Relaxed structures: Pnma Co2Si(001) on R-3 MgPdF6(01-12)

3 cells of Co2Si(001) on 2 of MgPdF6(01-12), with [100] along [2-1-10]; the film is strained by +1.3% and −3.3% in the plane and +1.3% along its normal. The learned potential PET-MAD placed the film on the substrate, for up to three pairs of terminations. DFT then relaxed up to 6 Å on each side of the interface, with the rest of the substrate held and the rest of the film rigid, and the same atoms of each slab alone.

The strained slab of Pnma Co2Si(001) alone (48 Co and 24 Si atoms), relaxed in r2SCAN+rVV10:
72
Lattice="4.859 0 0 0 10.6173 0 0 0 25.92" pbc="T T F"
Co 0.543 0.231 6.49
Co 0.543 3.77 6.49
Co 0.543 7.309 6.49
Si 3.049 0.231 6.661
Si 3.049 3.77 6.661
Si 3.049 7.309 6.661
Co 1.834 2 7.502
Co 1.834 5.54 7.502
Co 1.834 9.079 7.502
Co 4.225 2 7.77
Co 4.225 5.54 7.77
Co 4.225 9.079 7.77
Si 0.545 0.231 8.714
Si 0.545 3.77 8.714
Si 0.545 7.309 8.714
Co 2.896 0.231 8.996
Co 2.896 3.77 8.996
Co 2.896 7.309 8.996
Co 1.276 2 9.894
Co 1.276 5.54 9.894
Co 1.276 9.079 9.894
Si 3.571 2 10.166
Si 3.571 5.539 10.166
Si 3.571 9.079 10.166
Co 4.727 0.231 10.986
Co 4.727 3.77 10.986
Co 4.727 7.309 10.986
Co 2.303 0.231 11.417
Co 2.303 3.77 11.417
Co 2.303 7.309 11.417
Si 1.111 2 12.201
Si 1.111 5.539 12.201
Si 1.111 9.078 12.201
Co 3.679 2.002 12.506
Co 3.679 5.541 12.506
Co 3.679 9.08 12.506
Co 0.479 0.227 13.417
Co 0.479 3.766 13.417
Co 0.479 7.306 13.417
Si 3.049 0.229 13.722
Si 3.049 3.768 13.722
Si 3.049 7.307 13.722
Co 1.877 2 14.495
Co 1.877 5.539 14.495
Co 1.877 9.078 14.495
Co 4.309 2 14.915
Co 4.309 5.539 14.915
Co 4.309 9.078 14.915
Si 0.595 0.23 15.73
Si 0.595 3.769 15.73
Si 0.595 7.308 15.73
Co 2.891 0.23 16.029
Co 2.891 3.769 16.029
Co 2.891 7.308 16.029
Co 1.254 1.999 16.89
Co 1.254 5.538 16.89
Co 1.254 9.078 16.89
Si 3.607 2 17.163
Si 3.607 5.539 17.163
Si 3.607 9.079 17.163
Co 4.749 0.231 18.077
Co 4.749 3.77 18.077
Co 4.749 7.309 18.077
Co 2.3 0.229 18.413
Co 2.3 3.768 18.413
Co 2.3 7.307 18.413
Si 1.034 2 19.209
Si 1.034 5.539 19.209
Si 1.034 9.078 19.209
Co 3.548 1.998 19.379
Co 3.548 5.537 19.379
Co 3.548 9.076 19.379
